Relaxed point defects in As2CuNaLi4 (R3m)

Each is one defect in a periodic cell, named by the atoms that it adds and removes. Nearby atoms may have rearranged, and its site needn't be the most stable one. Unless it was free, the lattice is the bulk crystal's, which may come from another functional.

Cu in place of one As atom (As13Cu8Li28Na7, charge -2, atomic moments summing to 0.9 μB), relaxed in r2SCAN:
56
Lattice="-2.1622 -6.2418 7.2379 -6.4867 -1.2484 -7.2379 4.3244 -4.9934 -7.2379" pbc="T T T"
Cu -2.169 -6.253 -11.891
Li -2.155 -8.777 -10.154
Li -4.376 -5.034 -10.169
Li 0.002 -4.994 -10.194
Na -2.16 -6.271 -9.084
Li -4.337 -7.507 -8.148
Li 0.006 -7.536 -8.122
Li -2.136 -3.774 -8.133
As -2.173 -8.784 -7.308
As -4.336 -5.01 -7.291
As 0.03 -5.003 -7.307
Li -4.356 -9.972 -6.285
Li 2.169 -6.229 -6.298
Li -4.356 -2.49 -6.304
Li -2.134 -6.224 -6.241
Li -4.252 -7.415 -5.593
Li -2.207 -11.169 -5.471
Li 0.008 -7.435 -5.528
Li -2.187 -3.74 -5.547
Li -6.492 -3.761 -5.407
Li 2.116 -3.723 -5.423
Cu -2.137 -8.559 -4.675
Cu -4.234 -4.966 -4.692
Cu -0.151 -5.005 -4.645
As -6.494 -6.234 -3.755
Cu -2.161 -6.227 -3.834
As -4.358 -2.516 -3.752
As 0.045 -2.436 -3.755
As -4.38 -10.082 -3.729
As 0.031 -10.027 -3.748
As 2.178 -6.28 -3.744
Li -4.225 -7.506 -3.2
Li -0.126 -7.455 -3.135
Li -2.117 -3.798 -3.124
Na -6.419 -8.723 -1.889
Na -2.157 -8.703 -1.913
Na 2.098 -8.726 -1.865
Na -4.24 -5.059 -1.92
Na -0.07 -5.03 -1.89
Na -2.14 -1.301 -1.873
Li -6.469 -6.238 -0.867
Li -0.007 -10.011 -0.846
Li -2.156 -6.262 -0.8
Li 0.03 -2.51 -0.843
As -4.337 -7.519 0.036
As 0.001 -7.503 0.027
As -2.163 -3.743 0.031
Li -2.179 -8.752 0.928
Li -4.336 -4.987 0.932
Li -0.012 -4.991 0.933
Li -2.154 -6.273 1.815
Cu 0.076 -7.457 2.568
Cu -4.342 -7.449 2.565
Cu -2.15 -3.761 2.586
Li -2.141 -6.237 4.306
As -2.157 -6.246 7.23

Cu in place of one As atom (As13Cu8Li28Na7, charge -4), loosely relaxed in r2SCAN:
56
Lattice="-2.1622 -6.2418 7.2379 -6.4867 -1.2484 -7.2379 4.3244 -4.9934 -7.2379" pbc="T T T"
Cu -2.094 -6.31 -11.91
Li -2.129 -8.849 -10.062
Li -0.03 -5.025 -10.101
Na -2.205 -6.277 -9.065
Li -4.394 -7.571 -8.304
Li -0.043 -7.633 -8.075
Li -2.143 -3.823 -7.806
As -2.24 -8.889 -7.389
As -4.4 -5.082 -7.403
As 0.109 -5.058 -7.343
Li -4.425 -10.005 -6.296
Li 2.376 -6.352 -6.343
Li -4.421 -2.467 -6.273
Li -2.037 -5.955 -6.127
Li -3.977 -7.355 -5.914
Li 0.235 -7.003 -5.442
Li 2.087 -3.921 -5.432
Li -2.228 -10.953 -5.317
Li -6.349 -3.929 -5.26
Li -2.275 -3.234 -5.165
Cu -1.799 -8.325 -4.905
Cu -3.981 -4.954 -4.726
Cu -0.458 -4.727 -4.59
As 2.288 -6.37 -3.764
As -6.613 -6.347 -3.76
Cu -2.151 -6.235 -3.752
As -0.016 -2.394 -3.764
As -4.441 -10.155 -3.723
As -0.046 -9.962 -3.697
As -4.399 -2.501 -3.697
Li -4.257 -7.478 -3.606
Li -0.132 -7.439 -3.111
Li 2.037 -3.825 -2.951
Li -2.333 -3.978 -2.894
Na -2.331 -8.665 -2.08
Na -6.338 -8.765 -1.945
Na 2.102 -8.801 -1.919
Na -4.4 -5.333 -1.945
Na -0.119 -5.059 -1.908
Na -2.173 -1.382 -1.896
Li -0.061 -10.003 -0.914
Li -2.191 -6.295 -0.851
Li 0.037 -2.54 -0.855
Li -6.544 -6.337 -0.74
As -0.027 -7.533 -0.012
As -2.152 -3.791 0.003
As -0.024 -0.043 -0.049
As -4.385 -7.535 0.159
Li -2.165 -8.799 0.897
Li 0.057 -5.061 0.918
Li -4.313 -4.886 0.974
Li -2.03 -6.296 1.788
Cu 0.177 -7.501 2.477
Cu -2.13 -3.768 2.517
Cu -4.282 -7.153 2.595
Li -2.224 -6.256 4.31

Cu in place of one As atom (As13Cu8Li28Na7, charge -1, atomic moments summing to 0.4 μB), relaxed in r2SCAN:
56
Lattice="-2.1622 -6.2418 7.2379 -6.4867 -1.2484 -7.2379 4.3244 -4.9934 -7.2379" pbc="T T T"
Cu -2.196 -6.235 -11.914
Li -2.154 -8.759 -10.177
Li -4.353 -5.035 -10.241
Li 0.016 -4.984 -10.231
Na -2.151 -6.26 -9.105
Li -4.316 -7.507 -8.125
Li 0.015 -7.52 -8.128
Li -2.129 -3.776 -8.097
As -2.165 -8.778 -7.298
As 0.029 -4.997 -7.297
As -4.288 -5.025 -7.189
Li -4.366 -9.974 -6.314
Li -2.079 -6.282 -6.293
Li 2.158 -6.222 -6.321
Li -4.35 -2.485 -6.298
Li -4.269 -7.445 -5.558
Li -2.22 -11.163 -5.521
Li 0.036 -7.472 -5.538
Li -2.198 -3.774 -5.511
Li 2.096 -3.732 -5.484
Li -6.546 -3.729 -5.432
Cu -2.13 -8.553 -4.675
Cu -4.37 -4.939 -4.657
Cu -0.139 -5.051 -4.632
Cu -2.169 -6.224 -3.872
As -4.379 -10.072 -3.753
As 0.043 -10.01 -3.756
As 2.164 -6.272 -3.76
As -6.477 -6.227 -3.759
As -4.336 -2.525 -3.752
As 0.063 -2.43 -3.739
Li -4.252 -7.526 -3.133
Li -0.112 -7.465 -3.141
Li -2.085 -3.77 -3.056
Na -6.422 -8.756 -1.866
Na -2.168 -8.725 -1.9
Na 2.107 -8.716 -1.867
Na -4.265 -5.034 -1.892
Na -0.025 -5.014 -1.865
Na -2.132 -1.28 -1.889
Li -0.005 -10.002 -0.873
Li -6.47 -6.242 -0.889
Li 0.04 -2.502 -0.824
Li -2.176 -6.238 -0.749
As -4.321 -7.512 0.019
As -0.015 -7.489 -0.025
As -2.152 -3.737 0.007
Li -2.191 -8.747 0.932
Li -4.327 -4.994 0.923
Li -0.018 -4.994 0.937
Li -2.164 -6.279 1.85
Cu -4.363 -7.452 2.56
Cu 0.057 -7.485 2.568
Cu -2.155 -3.777 2.601
Li -2.12 -6.236 4.34
As -2.157 -6.242 7.226

Cu in place of one As atom (As13Cu8Li28Na7, charge -3, atomic moments summing to 0.4 μB), relaxed in r2SCAN:
56
Lattice="-2.1622 -6.2418 7.2379 -6.4867 -1.2484 -7.2379 4.3244 -4.9934 -7.2379" pbc="T T T"
Cu -2.122 -6.241 -11.9
Li -0.035 -4.983 -10.156
Li -2.133 -8.801 -10.105
Na -2.197 -6.25 -9.087
Li -4.354 -7.516 -8.153
Li -0.023 -7.538 -8.15
Li -2.15 -3.766 -8.089
As -2.197 -8.799 -7.337
As -4.357 -5.008 -7.294
As 0.045 -5.009 -7.339
Li -4.363 -9.991 -6.281
Li 2.254 -6.213 -6.311
Li -4.386 -2.463 -6.298
Li -2.063 -6.196 -6.197
Li -4.114 -7.446 -5.598
Li 0.171 -7.299 -5.563
Li -2.157 -11.118 -5.384
Li -2.29 -3.71 -5.446
Li 2.095 -3.724 -5.402
Li -6.446 -3.805 -5.331
Cu -1.879 -8.467 -4.764
Cu -0.223 -4.975 -4.654
Cu -4.206 -5.049 -4.584
As -6.568 -6.268 -3.757
Cu -2.174 -6.228 -3.827
As 0.008 -2.453 -3.77
As -4.438 -10.079 -3.717
As -0.01 -10.063 -3.742
As 2.247 -6.311 -3.747
As -4.38 -2.462 -3.743
Li -4.254 -7.457 -3.252
Li -0.091 -7.426 -3.2
Li -2.221 -3.864 -3.067
Li 2.072 -3.793 -2.927
Na -2.178 -8.677 -2.003
Na -6.443 -8.726 -1.912
Na 2.081 -8.742 -1.89
Na -4.305 -5.118 -1.874
Na -0.085 -5.036 -1.914
Na -2.167 -1.319 -1.893
Li -0.033 -10.009 -0.867
Li -6.514 -6.259 -0.824
Li -2.177 -6.266 -0.842
Li 0.019 -2.517 -0.826
As -4.354 -7.519 0.047
As -0.02 -7.512 0.017
As -2.17 -3.74 0.016
Li -2.217 -8.784 0.907
Li 0.031 -5.012 0.936
Li -4.323 -4.946 0.956
Li -2.108 -6.299 1.776
Cu -4.28 -7.448 2.57
Cu 0.123 -7.438 2.551
Cu -2.135 -3.801 2.569
Li -2.193 -6.244 4.262
As -2.177 -6.244 7.213

One Li vacancy (As32Cu16Li63Na16, charge -1), relaxed in r2SCAN:
127
Lattice="8.6489 -4.9934 -7.2379 0 9.9869 -7.2379 8.6489 4.9934 7.2379" pbc="T T T"
As 8.651 4.978 -14.372
Cu 8.666 5.025 -11.881
Li 8.651 2.478 -10.198
Li 6.484 6.239 -10.192
Li 10.81 6.235 -10.194
Na 8.648 4.965 -9.108
Li 8.658 -0.125 -8.154
Li 10.825 3.712 -8.153
Li 8.638 7.477 -8.156
Li 6.48 3.71 -8.15
Li 4.24 7.512 -8.149
Li 13.044 7.509 -8.145
As 8.663 2.47 -7.287
As 6.474 6.225 -7.282
As 10.814 6.235 -7.283
As 12.98 9.97 -7.252
As 4.333 9.97 -7.248
Li 8.65 5.002 -6.379
Li 8.659 -2.482 -6.334
Li 10.819 1.246 -6.336
Li 6.541 1.269 -6.341
Li 4.314 4.998 -6.331
Li 12.952 5.019 -6.333
Li 2.182 8.733 -6.334
Li 6.488 8.728 -6.329
Li 15.124 8.729 -6.327
Li 10.821 8.77 -6.325
Li 4.437 0.095 -5.566
Li 6.505 3.797 -5.595
Li 10.781 3.765 -5.601
Li 8.675 7.49 -5.606
Li 6.543 -3.752 -5.467
Li 8.68 0.015 -5.506
Li 4.339 7.506 -5.506
Li 12.963 7.522 -5.501
Li 0.012 7.558 -5.467
Cu 6.518 -1.23 -4.691
Cu 10.823 -1.233 -4.684
Cu 8.634 2.514 -4.698
Cu 12.949 2.521 -4.695
Cu 4.326 2.551 -4.697
Cu 2.169 6.267 -4.697
Cu 6.503 6.275 -4.691
Cu 10.81 6.255 -4.698
Cu 15.129 6.276 -4.695
Cu 4.338 10.014 -4.689
Cu 8.684 9.992 -4.695
Cu 12.977 10.027 -4.698
As 8.651 4.966 -3.854
As 6.495 1.219 -3.773
As 10.807 1.219 -3.771
As 4.327 4.969 -3.767
As 12.976 4.968 -3.768
As 6.482 8.709 -3.765
As 10.819 8.708 -3.767
As 8.648 -2.5 -3.739
As 2.182 8.699 -3.74
As 15.12 8.701 -3.739
As 8.632 12.384 -3.733
Li 6.477 3.725 -3.09
Li 10.827 3.733 -3.097
Li 8.645 7.497 -3.101
Li 4.311 -0.03 -2.994
Li 12.986 -0.034 -2.961
Li 2.146 3.72 -2.957
Li 15.16 3.717 -2.993
Li 6.473 11.252 -2.955
Li 8.646 0.062 -2.937
Li 4.384 7.442 -2.944
Li 12.925 7.443 -2.942
Li 10.81 11.254 -2.935
Na 6.469 -1.252 -1.868
Na 10.805 -1.262 -1.864
Na 4.338 2.467 -1.874
Na 12.965 2.47 -1.878
Na 2.168 6.209 -1.877
Na 15.144 6.205 -1.876
Na 4.328 9.96 -1.874
Na 8.652 9.951 -1.875
Na 12.973 9.96 -1.875
Na 8.658 2.681 -1.834
Na 6.649 6.129 -1.835
Na 10.65 6.137 -1.843
Li 6.516 1.24 -0.871
Li 4.348 4.981 -0.87
Li 12.958 4.978 -0.899
Li 6.486 8.691 -0.894
Li 10.821 8.694 -0.863
Li 2.198 1.241 -0.793
Li 10.79 1.232 -0.848
Li 15.109 1.247 -0.794
Li 8.642 12.419 -0.8
Li 8.657 4.985 -0.107
As 8.645 -0.014 -0.019
As 2.169 3.725 -0.009
As 6.454 3.705 -0.011
As 10.859 3.706 -0.012
As 15.14 3.737 -0.014
As 4.333 7.475 -0.018
As 8.653 7.529 -0.018
As 12.982 7.463 -0.023
As 6.479 11.208 -0.01
As 10.81 11.219 -0.013
Li 4.327 2.487 0.929
Li 13.008 2.505 0.926
Li 8.64 10.011 0.926
Li 8.653 2.555 0.993
Li 6.537 6.223 0.978
Li 10.783 6.222 0.974
Li 6.526 1.226 1.727
Li 4.314 5.028 1.726
Li 6.423 8.783 1.681
Li 10.801 8.754 1.739
Li 2.149 1.246 1.767
Li 10.818 1.314 1.765
Cu 6.399 3.733 2.506
Cu 11.011 3.838 2.482
Cu 8.586 7.599 2.479
Li 8.662 4.975 2.947
As 4.315 2.467 3.485
As 12.976 2.464 3.486
As 6.433 6.23 3.484
As 10.875 6.246 3.487
As 8.655 9.959 3.485
Na 6.732 3.865 5.279
Na 10.542 3.881 5.257
Na 8.648 7.156 5.253

One Na vacancy (As32Cu16Li64Na15, charge -1), relaxed in r2SCAN:
127
Lattice="8.6489 -4.9934 -7.2379 0 9.9869 -7.2379 8.6489 4.9934 7.2379" pbc="T T T"
As 8.653 4.987 -14.441
Li 6.436 6.289 -12.354
Li 10.849 6.291 -12.318
Li 8.636 2.442 -12.242
Cu 8.639 5.015 -11.858
Li 7.005 5.936 -9.8
Li 10.247 5.898 -9.772
Li 8.653 3.288 -9.712
Na 6.6 1.262 -9.152
Na 10.704 1.267 -9.164
Na 10.842 8.634 -9.156
Na 4.389 5.022 -9.137
Na 12.91 5.021 -9.136
Na 6.49 8.659 -9.145
Li 8.654 -0.04 -8.078
Li 6.542 3.767 -8.068
Li 10.768 3.757 -8.054
Li 8.652 7.388 -8.087
Li 4.325 7.479 -8.096
Li 12.996 7.478 -8.091
As 8.653 9.965 -7.259
As 6.498 -1.243 -7.234
As 10.812 -1.238 -7.237
As 8.655 2.468 -7.195
As 2.185 6.224 -7.239
As 6.474 6.244 -7.198
As 10.835 6.241 -7.203
As 15.119 6.222 -7.239
As 4.341 9.962 -7.235
As 12.969 9.96 -7.236
Li 8.648 4.998 -6.489
Li 8.651 -2.526 -6.276
Li 6.466 1.271 -6.319
Li 10.826 1.269 -6.319
Li 4.318 4.988 -6.317
Li 12.973 4.985 -6.31
Li 2.117 8.76 -6.266
Li 6.501 8.768 -6.318
Li 10.789 8.766 -6.321
Li 15.175 8.757 -6.273
Li 8.636 0.046 -5.521
Li 6.506 3.799 -5.494
Li 10.765 3.798 -5.481
Li 4.339 7.523 -5.533
Li 8.636 7.485 -5.509
Li 12.936 7.527 -5.528
Cu 6.468 -1.146 -4.707
Cu 10.829 -1.139 -4.708
Cu 4.329 2.535 -4.687
Cu 8.642 2.532 -4.661
Cu 12.953 2.528 -4.697
Cu 2.244 6.226 -4.706
Cu 15.043 6.221 -4.707
Cu 6.487 6.275 -4.657
Cu 10.799 6.275 -4.665
Cu 4.409 10.003 -4.691
Cu 8.635 10.01 -4.692
Cu 12.89 10.012 -4.696
As 8.656 4.977 -3.77
As 8.66 -2.498 -3.741
As 6.492 1.232 -3.737
As 10.824 1.233 -3.739
As 4.331 4.967 -3.738
As 12.981 4.964 -3.736
As 2.186 8.699 -3.735
As 6.493 8.717 -3.743
As 10.818 8.718 -3.742
As 15.127 8.699 -3.736
Li 4.319 -0.02 -2.989
Li 8.663 0.007 -2.962
Li 13 -0.014 -3.001
Li 2.159 3.737 -2.993
Li 6.484 3.737 -2.973
Li 10.83 3.74 -2.964
Li 15.161 3.731 -2.996
Li 4.333 7.479 -2.963
Li 8.654 7.503 -2.98
Li 12.98 7.477 -2.959
Li 6.491 11.24 -2.999
Li 10.823 11.247 -3
Na 8.657 2.507 -1.852
Na 4.293 2.463 -1.848
Na 13.01 2.462 -1.847
Na 6.509 6.217 -1.848
Na 10.797 6.223 -1.849
Na 8.659 10.024 -1.847
Li 6.49 1.205 -0.88
Li 10.82 1.196 -0.882
Li 4.292 4.995 -0.888
Li 13.013 4.994 -0.882
Li 6.469 8.738 -0.879
Li 10.839 8.737 -0.871
Li 8.655 4.979 -0.826
Li 15.15 1.23 -0.663
Li 2.165 1.227 -0.644
Li 8.652 12.476 -0.608
As 6.477 3.73 -0.013
As 10.827 3.728 -0.008
As 4.324 7.479 -0.016
As 8.653 7.49 -0.011
As 12.979 7.481 -0.011
Li 4.291 2.492 0.945
Li 8.647 2.518 0.918
Li 12.999 2.496 0.945
Li 6.494 6.248 0.922
Li 10.801 6.25 0.922
Li 8.647 10.029 0.947
Li 6.491 1.318 1.704
Li 10.782 1.309 1.704
Li 4.346 5.023 1.697
Li 12.938 5.029 1.708
Li 6.495 8.74 1.706
Li 10.782 8.744 1.716
Li 8.643 5.02 1.773
Cu 6.465 3.769 2.568
Cu 10.831 3.768 2.58
Cu 8.646 7.526 2.573
As 4.332 2.471 3.5
As 8.658 2.475 3.478
As 12.991 2.468 3.502
As 6.505 6.21 3.482
As 10.817 6.212 3.483
As 8.66 9.952 3.494
Li 8.66 4.986 4.27
Na 6.525 3.737 5.393
Na 10.788 3.737 5.406
Na 8.677 7.449 5.396
